Relaxed structures from a DFT study of gaseous GeMe3(Me-amd); name: (N,N'-dimethylacetamidinato)trimethylgermane

They can include metastable forms and fragments. An ion may have rearranged or come apart. Learned potentials proposed many of the starting structures.

The neutral form of GeMe3(Me-amd) (7 C, 1 Ge, 18 H and 2 N atoms, singlet), relaxed in ωB97X-D3(BJ):
28
pbc="F F F"
Ge 0.828 0.823 0.744
C 2.466 -0.212 0.577
H 2.688 -0.405 -0.48
H 3.305 0.335 1.036
H 2.357 -1.176 1.096
C 0.694 1.442 2.598
H 1.56 2.09 2.806
H 0.719 0.609 3.318
H -0.217 2.034 2.774
C 0.768 2.386 -0.413
H -0.263 2.766 -0.475
H 1.407 3.183 -0.003
H 1.106 2.125 -1.423
C -1.661 -0.558 1.531
N -0.691 -0.264 0.494
C -0.804 -0.81 -0.763
C -2 -1.698 -1.031
N 0.115 -0.513 -1.606
C 0.08 -1.024 -2.961
H -1.408 0.004 2.438
H -2.687 -0.266 1.245
H -1.68 -1.629 1.806
H -2.936 -1.132 -0.904
H -2.028 -2.537 -0.32
H -1.978 -2.105 -2.048
H -0.817 -0.7 -3.521
H 0.124 -2.128 -3.007
H 0.956 -0.644 -3.508

The cation of GeMe3(Me-amd) (7 C, 1 Ge, 18 H and 2 N atoms, charge +1, doublet), relaxed in ωB97X-D3(BJ):
28
pbc="F F F"
Ge 1.123 0.782 0.648
C 1.225 1.224 2.531
H 1.377 0.342 3.17
H 2.106 1.874 2.655
H 0.349 1.788 2.882
C 0.811 2.353 -0.43
H 1.472 3.159 -0.077
H -0.228 2.697 -0.323
H 1.018 2.153 -1.488
C 2.519 -0.438 0.115
H 2.376 -1.422 0.583
H 2.547 -0.555 -0.976
H 3.486 -0.038 0.458
C -1.345 -0.589 1.77
N -0.586 -0.287 0.564
C -1.024 -0.701 -0.624
C -2.318 -1.451 -0.765
N -0.19 -0.388 -1.618
C -0.468 -0.818 -2.962
H -0.733 -0.381 2.652
H -2.247 0.044 1.811
H -1.657 -1.643 1.783
H -3.116 -0.975 -0.178
H -2.201 -2.483 -0.395
H -2.641 -1.499 -1.81
H -1.325 -0.243 -3.363
H -0.733 -1.888 -3.018
H 0.405 -0.617 -3.595

The neutral form of GeMe2(Me-amd) (6 C, 1 Ge, 15 H and 2 N atoms, doublet), relaxed in ωB97X-D3(BJ):
24
pbc="F F F"
Ge 0.351 -1.067 -1.26
C 1.431 0.265 -2.212
H 0.848 1.179 -2.378
H 1.765 -0.139 -3.18
H 2.32 0.505 -1.606
C 1.452 -2.697 -1.061
H 2.409 -2.462 -0.564
H 0.936 -3.483 -0.491
H 1.677 -3.092 -2.063
C 0.533 -1.138 1.706
N 0.063 -0.467 0.51
C -0.791 0.613 0.584
C -1.046 1.209 1.95
N -1.29 1.022 -0.523
C -2.156 2.181 -0.58
H -0.292 -1.531 2.328
H 1.162 -1.991 1.421
H 1.151 -0.478 2.34
H -1.687 2.096 1.887
H -1.536 0.473 2.605
H -0.098 1.495 2.431
H -3.092 2.042 -0.008
H -2.441 2.361 -1.627
H -1.669 3.103 -0.21

The cation of GeMe2(Me-amd) (6 C, 1 Ge, 15 H and 2 N atoms, charge +1, singlet), relaxed in ωB97X-D3(BJ):
24
pbc="F F F"
Ge 0.617 -0.506 -0.956
C 2.028 0.482 -1.798
H 2.149 1.461 -1.316
H 1.798 0.625 -2.864
H 2.972 -0.08 -1.724
C 0.154 -2.261 -1.572
H 1.025 -2.928 -1.487
H -0.675 -2.669 -0.978
H -0.142 -2.218 -2.631
C 1.234 -0.667 2.162
N 0.541 -0.296 0.94
C -0.56 0.453 0.848
C -1.285 1.047 2.004
N -0.884 0.56 -0.44
C -1.998 1.297 -1.015
H 0.575 -1.234 2.838
H 2.089 -1.305 1.906
H 1.615 0.22 2.691
H -2.121 1.677 1.68
H -1.67 0.241 2.648
H -0.59 1.649 2.608
H -2.955 0.984 -0.57
H -2.042 1.085 -2.091
H -1.874 2.383 -0.884

The anion of GeMe2(Me-amd) (6 C, 1 Ge, 15 H and 2 N atoms, charge -1, singlet), relaxed in ωB97X-D3(BJ):
24
pbc="F F F"
Ge 0.606 -1.107 -1.591
C 1.939 0.432 -1.56
H 1.486 1.388 -1.876
H 2.762 0.205 -2.263
H 2.368 0.566 -0.551
C 1.944 -2.457 -0.883
H 2.505 -2.108 0.002
H 1.492 -3.437 -0.656
H 2.668 -2.614 -1.705
C -0.041 -1.445 1.354
N -0.272 -0.651 0.166
C -1.006 0.465 0.367
C -1.33 1.297 -0.861
N -1.417 0.802 1.559
C -2.203 2.007 1.694
H -0.986 -1.628 1.895
H 0.412 -2.407 1.08
H 0.627 -0.932 2.074
H -2.404 1.54 -0.88
H -0.776 2.251 -0.835
H -1.075 0.769 -1.789
H -1.7 2.919 1.307
H -2.407 2.188 2.763
H -3.193 1.956 1.189
